Relaxed structures from a DFT study of cyclo[CH2CH2CH2CH2CH] adsorbed on N/Ti-terminated TiN(100)

They can include metastable forms and reference structures, such as a clean host or a free molecule. Learned potentials proposed many of the starting structures, and made any amorphous part.

A slab (C5H9N48Ti48), relaxed in rev-vdW-DF2 with the first 48 atoms held:
110
Lattice="10.7848 0 0 -4.148 9.9552 0 0 0 25" pbc="T T F"
N 0.01 0 6
Ti 2.084 0.415 6
N 4.158 0.83 6
Ti 6.232 1.244 6
N 8.306 1.659 6
Ti -0.405 2.074 6
N 1.669 2.489 6
Ti 3.743 2.904 6
N 5.817 3.318 6
Ti 7.891 3.733 6
N -0.82 4.148 6
Ti 1.254 4.563 6
N 3.328 4.978 6
Ti 5.402 5.392 6
N 7.476 5.807 6
Ti -1.234 6.222 6
N 0.84 6.637 6
Ti 2.914 7.052 6
N 4.988 7.466 6
Ti 7.062 7.881 6
N -1.649 8.296 6
Ti 0.425 8.711 6
N 2.499 9.126 6
Ti 4.573 9.54 6
Ti 0.01 0 8.115
N 2.084 0.415 8.115
Ti 4.158 0.83 8.115
N 6.232 1.244 8.115
Ti 8.306 1.659 8.115
N -0.405 2.074 8.115
Ti 1.669 2.489 8.115
N 3.743 2.904 8.115
Ti 5.817 3.318 8.115
N 7.891 3.733 8.115
Ti -0.82 4.148 8.115
N 1.254 4.563 8.115
Ti 3.328 4.978 8.115
N 5.402 5.392 8.115
Ti 7.476 5.807 8.115
N -1.234 6.222 8.115
Ti 0.84 6.637 8.115
N 2.914 7.052 8.115
Ti 4.988 7.466 8.115
N 7.062 7.881 8.115
Ti -1.649 8.296 8.115
N 0.425 8.711 8.115
Ti 2.499 9.126 8.115
N 4.573 9.54 8.115
N 0.011 0 10.249
Ti 2.05 0.401 10.225
N 4.153 0.828 10.245
Ti 6.241 1.25 10.221
N 8.309 1.657 10.246
Ti -0.403 2.038 10.225
N 1.669 2.488 10.246
Ti 3.749 2.909 10.224
N 5.818 3.318 10.242
Ti 7.889 3.723 10.221
N -0.819 4.143 10.246
Ti 1.256 4.57 10.223
N 3.328 4.978 10.244
Ti 5.4 5.389 10.226
N 7.476 5.812 10.244
Ti -1.233 6.234 10.224
N 0.839 6.638 10.242
Ti 2.911 7.048 10.225
N 4.988 7.467 10.242
Ti 7.059 7.917 10.225
N -1.652 8.297 10.242
Ti 0.415 8.704 10.223
N 2.504 9.127 10.245
Ti 4.607 9.55 10.227
Ti 4.163 0.832 12.232
Ti 8.309 1.658 12.242
Ti 1.667 2.487 12.238
Ti 5.819 3.317 12.238
Ti -0.82 4.154 12.233
Ti 3.329 4.978 12.24
Ti 7.476 5.802 12.232
Ti 0.838 6.638 12.239
Ti 4.988 7.47 12.247
Ti -1.648 8.297 12.248
Ti 2.493 9.124 12.232
N 7.062 7.868 12.342
N 2.096 0.421 12.363
N 6.232 1.243 12.386
N -0.406 2.083 12.376
N 3.742 2.903 12.387
N 7.893 3.733 12.385
N 1.253 4.561 12.387
N 5.404 5.392 12.387
N -1.237 6.22 12.386
N 2.912 7.053 12.385
N 0.427 8.714 12.385
N 4.564 9.537 12.366
Ti -4.137 9.945 12.477
H 5.021 7.594 14.561
H -2.136 8.612 14.579
C -3.993 9.863 14.691
H 0.485 0.938 14.924
H 7.195 6.743 14.876
H 4.591 9.946 15.04
C -2.993 8.839 15.255
C 5.488 7.986 15.492
C 5.513 9.519 15.47
C 6.972 7.563 15.579
H -2.511 9.213 16.18
H 4.873 7.572 16.306
H 5.576 9.88 16.518
H 7.215 7.183 16.583

A slab (C5H9N48Ti48), relaxed in rev-vdW-DF2 with the first 48 atoms held:
110
Lattice="10.7848 0 0 -4.148 9.9552 0 0 0 25" pbc="T T F"
N 0.01 0 6
Ti 2.084 0.415 6
N 4.158 0.83 6
Ti 6.232 1.244 6
N 8.306 1.659 6
Ti -0.405 2.074 6
N 1.669 2.489 6
Ti 3.743 2.904 6
N 5.817 3.318 6
Ti 7.891 3.733 6
N -0.82 4.148 6
Ti 1.254 4.563 6
N 3.328 4.978 6
Ti 5.402 5.392 6
N 7.476 5.807 6
Ti -1.234 6.222 6
N 0.84 6.637 6
Ti 2.914 7.052 6
N 4.988 7.466 6
Ti 7.062 7.881 6
N -1.649 8.296 6
Ti 0.425 8.711 6
N 2.499 9.126 6
Ti 4.573 9.54 6
Ti 0.01 0 8.115
N 2.084 0.415 8.115
Ti 4.158 0.83 8.115
N 6.232 1.244 8.115
Ti 8.306 1.659 8.115
N -0.405 2.074 8.115
Ti 1.669 2.489 8.115
N 3.743 2.904 8.115
Ti 5.817 3.318 8.115
N 7.891 3.733 8.115
Ti -0.82 4.148 8.115
N 1.254 4.563 8.115
Ti 3.328 4.978 8.115
N 5.402 5.392 8.115
Ti 7.476 5.807 8.115
N -1.234 6.222 8.115
Ti 0.84 6.637 8.115
N 2.914 7.052 8.115
Ti 4.988 7.466 8.115
N 7.062 7.881 8.115
Ti -1.649 8.296 8.115
N 0.425 8.711 8.115
Ti 2.499 9.126 8.115
N 4.573 9.54 8.115
N 0.011 0 10.244
Ti 2.082 0.411 10.225
N 4.158 0.834 10.244
Ti 6.235 1.254 10.221
N 8.306 1.66 10.241
Ti -0.405 2.07 10.227
N 1.671 2.49 10.244
Ti 3.739 2.939 10.226
N 5.814 3.32 10.245
Ti 7.883 3.727 10.219
N -0.814 4.15 10.245
Ti 1.288 4.575 10.224
N 3.327 4.978 10.25
Ti 5.371 5.381 10.225
N 7.472 5.806 10.245
Ti -1.223 6.229 10.225
N 0.843 6.634 10.24
Ti 2.913 7.016 10.227
N 4.988 7.466 10.248
Ti 7.069 7.886 10.223
N -1.647 8.296 10.242
Ti 0.423 8.698 10.223
N 2.5 9.12 10.245
Ti 4.576 9.547 10.223
Ti 0.012 0 12.24
Ti 4.16 0.824 12.231
Ti 8.306 1.661 12.238
Ti 5.817 3.319 12.24
Ti -0.824 4.146 12.231
Ti 7.483 5.809 12.233
Ti 4.988 7.465 12.239
Ti -1.646 8.296 12.239
Ti 2.5 9.13 12.231
Ti 1.671 2.489 12.251
N 1.237 4.558 12.335
Ti 0.841 6.637 12.251
N 2.088 0.415 12.387
N 6.232 1.244 12.385
N -0.405 2.075 12.388
N 3.75 2.893 12.358
N 7.892 3.735 12.384
N 5.41 5.396 12.384
N -1.236 6.219 12.386
N 2.92 7.065 12.364
N 7.062 7.88 12.387
N 0.429 8.714 12.384
N 4.573 9.54 12.387
Ti 3.326 4.979 12.464
H 1.233 6.276 14.473
H 1.798 3.04 14.575
C 2.996 4.895 14.647
H 3.986 5.149 15.075
C 2.591 3.524 15.206
C 1.947 5.87 15.232
H 3.429 2.812 15.257
H 2.424 6.764 15.666
H 0.148 4.783 15.838
C 1.116 5.08 16.279
C 1.945 3.821 16.567
H 1.341 2.991 16.967
H 0.891 5.668 17.181
H 2.739 4.044 17.3

A slab (C5H9N48Ti48), relaxed in rev-vdW-DF2 with the first 48 atoms held:
110
Lattice="10.7848 0 0 -4.148 9.9552 0 0 0 25" pbc="T T F"
N 0.01 0 6
Ti 2.084 0.415 6
N 4.158 0.83 6
Ti 6.232 1.244 6
N 8.306 1.659 6
Ti -0.405 2.074 6
N 1.669 2.489 6
Ti 3.743 2.904 6
N 5.817 3.318 6
Ti 7.891 3.733 6
N -0.82 4.148 6
Ti 1.254 4.563 6
N 3.328 4.978 6
Ti 5.402 5.392 6
N 7.476 5.807 6
Ti -1.234 6.222 6
N 0.84 6.637 6
Ti 2.914 7.052 6
N 4.988 7.466 6
Ti 7.062 7.881 6
N -1.649 8.296 6
Ti 0.425 8.711 6
N 2.499 9.126 6
Ti 4.573 9.54 6
Ti 0.01 0 8.115
N 2.084 0.415 8.115
Ti 4.158 0.83 8.115
N 6.232 1.244 8.115
Ti 8.306 1.659 8.115
N -0.405 2.074 8.115
Ti 1.669 2.489 8.115
N 3.743 2.904 8.115
Ti 5.817 3.318 8.115
N 7.891 3.733 8.115
Ti -0.82 4.148 8.115
N 1.254 4.563 8.115
Ti 3.328 4.978 8.115
N 5.402 5.392 8.115
Ti 7.476 5.807 8.115
N -1.234 6.222 8.115
Ti 0.84 6.637 8.115
N 2.914 7.052 8.115
Ti 4.988 7.466 8.115
N 7.062 7.881 8.115
Ti -1.649 8.296 8.115
N 0.425 8.711 8.115
Ti 2.499 9.126 8.115
N 4.573 9.54 8.115
N 0.009 0.005 10.245
Ti 2.087 0.425 10.222
N 4.158 0.831 10.242
Ti 6.23 1.24 10.226
N 8.306 1.66 10.244
Ti -0.409 2.11 10.225
N 1.666 2.491 10.244
Ti 3.735 2.898 10.221
N 5.823 3.32 10.244
Ti 7.926 3.746 10.225
N -0.82 4.148 10.249
Ti 1.22 4.551 10.225
N 3.324 4.976 10.246
Ti 5.414 5.399 10.224
N 7.48 5.805 10.24
Ti -1.234 6.186 10.227
N 0.839 6.636 10.248
Ti 2.92 7.056 10.223
N 4.989 7.466 10.242
Ti 7.059 7.868 10.223
N -1.649 8.291 10.245
Ti 0.428 8.718 10.224
N 2.499 9.126 10.244
Ti 4.57 9.535 10.225
Ti 4.157 0.832 12.238
Ti 8.307 1.658 12.246
Ti 1.667 2.49 12.24
Ti 5.813 3.317 12.232
Ti 3.334 4.979 12.233
Ti 7.481 5.807 12.249
Ti 0.839 6.634 12.24
Ti 4.99 7.465 12.239
Ti -1.649 8.302 12.232
Ti 2.499 9.126 12.24
Ti -4.137 9.95 12.232
N 7.879 3.729 12.343
N 2.083 0.414 12.385
N 6.232 1.246 12.388
N -0.401 2.062 12.363
N 3.743 2.906 12.385
N 1.263 4.568 12.375
N 5.401 5.389 12.385
N -1.234 6.231 12.366
N 2.913 7.05 12.386
N 7.065 7.885 12.383
N 0.424 8.71 12.388
N 4.575 9.54 12.387
Ti -0.829 4.148 12.477
H 8.628 2.155 14.593
H 7.622 5.79 14.56
C -0.902 4.011 14.691
H 6.763 3.619 14.883
H 0.128 3.678 14.919
H -0.81 6.212 15.031
C 8.857 3.015 15.263
C -1.239 5.294 15.466
C 8.013 5.324 15.492
C 7.585 3.842 15.585
H 9.233 2.54 16.191
H 7.602 5.942 16.304
H -0.876 5.234 16.514
H 7.204 3.605 16.59

A slab (C5H9N48Ti48), relaxed in rev-vdW-DF2 with the first 48 atoms held:
110
Lattice="10.7848 0 0 -4.148 9.9552 0 0 0 25" pbc="T T F"
N 0.01 0 6
Ti 2.084 0.415 6
N 4.158 0.83 6
Ti 6.232 1.244 6
N 8.306 1.659 6
Ti -0.405 2.074 6
N 1.669 2.489 6
Ti 3.743 2.904 6
N 5.817 3.318 6
Ti 7.891 3.733 6
N -0.82 4.148 6
Ti 1.254 4.563 6
N 3.328 4.978 6
Ti 5.402 5.392 6
N 7.476 5.807 6
Ti -1.234 6.222 6
N 0.84 6.637 6
Ti 2.914 7.052 6
N 4.988 7.466 6
Ti 7.062 7.881 6
N -1.649 8.296 6
Ti 0.425 8.711 6
N 2.499 9.126 6
Ti 4.573 9.54 6
Ti 0.01 0 8.115
N 2.084 0.415 8.115
Ti 4.158 0.83 8.115
N 6.232 1.244 8.115
Ti 8.306 1.659 8.115
N -0.405 2.074 8.115
Ti 1.669 2.489 8.115
N 3.743 2.904 8.115
Ti 5.817 3.318 8.115
N 7.891 3.733 8.115
Ti -0.82 4.148 8.115
N 1.254 4.563 8.115
Ti 3.328 4.978 8.115
N 5.402 5.392 8.115
Ti 7.476 5.807 8.115
N -1.234 6.222 8.115
Ti 0.84 6.637 8.115
N 2.914 7.052 8.115
Ti 4.988 7.466 8.115
N 7.062 7.881 8.115
Ti -1.649 8.296 8.115
N 0.425 8.711 8.115
Ti 2.499 9.126 8.115
N 4.573 9.54 8.115
Ti 2.088 0.417 10.227
N 4.159 0.829 10.244
Ti 6.23 1.235 10.222
N 8.306 1.663 10.245
Ti -0.402 2.084 10.219
N 1.668 2.488 10.242
Ti 3.738 2.898 10.223
N 5.818 3.318 10.247
Ti 7.89 3.767 10.225
N -0.823 4.151 10.245
Ti 1.246 4.556 10.221
N 3.333 4.979 10.244
Ti 5.436 5.407 10.227
Ti -1.269 6.213 10.226
N 0.835 6.635 10.245
Ti 2.925 7.059 10.223
N 4.991 7.464 10.242
Ti 7.063 7.846 10.224
N -1.649 8.295 10.242
Ti 0.428 8.714 10.226
N 2.5 9.123 10.242
Ti 4.57 9.527 10.225
N -4.137 9.95 10.245
N 7.476 5.809 10.25
Ti 0.01 0.004 12.231
Ti 4.158 0.828 12.24
Ti 8.307 1.653 12.233
Ti 1.667 2.488 12.238
Ti 5.818 3.318 12.238
Ti -0.821 4.148 12.241
Ti 3.324 4.975 12.23
Ti 0.845 6.637 12.232
Ti -1.648 8.295 12.249
Ti 2.5 9.123 12.239
Ti 4.988 7.465 12.253
N 7.061 7.9 12.336
N 2.083 0.414 12.388
N 6.233 1.244 12.386
N -0.406 2.073 12.384
N 3.744 2.904 12.388
N 7.891 3.725 12.385
N 1.255 4.563 12.385
N 5.392 5.381 12.358
N -1.222 6.219 12.363
N 2.913 7.046 12.385
N 0.427 8.708 12.386
N 4.575 9.543 12.386
Ti 7.476 5.81 12.465
H 5.505 7.31 14.533
H -1.942 7.86 14.471
C 7.387 6.149 14.649
H 7.639 5.16 15.081
C 6.009 6.554 15.194
C -2.426 7.203 15.235
H 5.312 5.707 15.282
H -3.562 9.02 15.658
H -1.577 6.726 15.752
C -3.25 8.103 16.19
C 6.29 7.272 16.522
H 5.448 7.882 16.888
H -2.684 8.422 17.078
H 6.526 6.522 17.296

A slab (C5H9N48Ti48), relaxed in rev-vdW-DF2 with the first 48 atoms held:
110
Lattice="10.7848 0 0 -4.148 9.9552 0 0 0 25" pbc="T T F"
N 0.01 0 6
Ti 2.084 0.415 6
N 4.158 0.83 6
Ti 6.232 1.244 6
N 8.306 1.659 6
Ti -0.405 2.074 6
N 1.669 2.489 6
Ti 3.743 2.904 6
N 5.817 3.318 6
Ti 7.891 3.733 6
N -0.82 4.148 6
Ti 1.254 4.563 6
N 3.328 4.978 6
Ti 5.402 5.392 6
N 7.476 5.807 6
Ti -1.234 6.222 6
N 0.84 6.637 6
Ti 2.914 7.052 6
N 4.988 7.466 6
Ti 7.062 7.881 6
N -1.649 8.296 6
Ti 0.425 8.711 6
N 2.499 9.126 6
Ti 4.573 9.54 6
Ti 0.01 0 8.115
N 2.084 0.415 8.115
Ti 4.158 0.83 8.115
N 6.232 1.244 8.115
Ti 8.306 1.659 8.115
N -0.405 2.074 8.115
Ti 1.669 2.489 8.115
N 3.743 2.904 8.115
Ti 5.817 3.318 8.115
N 7.891 3.733 8.115
Ti -0.82 4.148 8.115
N 1.254 4.563 8.115
Ti 3.328 4.978 8.115
N 5.402 5.392 8.115
Ti 7.476 5.807 8.115
N -1.234 6.222 8.115
Ti 0.84 6.637 8.115
N 2.914 7.052 8.115
Ti 4.988 7.466 8.115
N 7.062 7.881 8.115
Ti -1.649 8.296 8.115
N 0.425 8.711 8.115
Ti 2.499 9.126 8.115
N 4.573 9.54 8.115
N 0.01 0.002 10.243
Ti 2.082 0.45 10.224
N 4.154 0.832 10.243
Ti 6.221 1.237 10.223
N 8.311 1.661 10.245
Ti -0.371 2.083 10.226
N 1.669 2.488 10.25
Ti 3.71 2.89 10.226
N 5.812 3.317 10.244
Ti 7.899 3.74 10.221
N -0.817 4.146 10.245
Ti 1.256 4.529 10.225
N 3.328 4.978 10.247
Ti 5.408 5.398 10.223
N 7.477 5.808 10.241
Ti -1.237 6.212 10.219
N 0.84 6.633 10.245
Ti 2.915 7.061 10.223
N 4.987 7.467 10.244
Ti 7.058 7.879 10.227
N -1.65 8.302 10.245
Ti 0.427 8.724 10.225
N 2.498 9.128 10.242
Ti 4.57 9.537 10.226
Ti 0.01 0.001 12.25
Ti 8.301 1.659 12.232
Ti 5.822 3.321 12.23
Ti -0.819 4.148 12.241
Ti 3.327 4.978 12.238
Ti 7.478 5.808 12.238
Ti 0.839 6.643 12.233
Ti 4.987 7.468 12.24
Ti -1.649 8.291 12.231
Ti 2.497 9.129 12.239
N 2.086 0.397 12.335
Ti 4.157 0.831 12.252
N 6.232 1.25 12.385
N -0.417 2.077 12.363
N 3.753 2.914 12.359
N 7.891 3.733 12.385
N 1.255 4.572 12.383
N 5.401 5.393 12.387
N -1.233 6.223 12.384
N 2.913 7.052 12.386
N 7.063 7.882 12.388
N 0.423 8.708 12.386
N 4.571 9.544 12.387
Ti 1.669 2.487 12.464
H 0.398 0.38 14.48
H 3.592 0.944 14.585
C 1.751 2.16 14.646
H 1.5 3.151 15.074
C 0.775 1.115 15.234
C 3.121 1.752 15.206
H 3.84 2.584 15.241
H -0.133 1.591 15.637
H -2.312 9.279 15.913
C 1.552 0.312 16.315
C 2.822 1.133 16.579
H 3.647 0.528 16.988
H 0.958 0.13 17.223
H 2.612 1.944 17.298
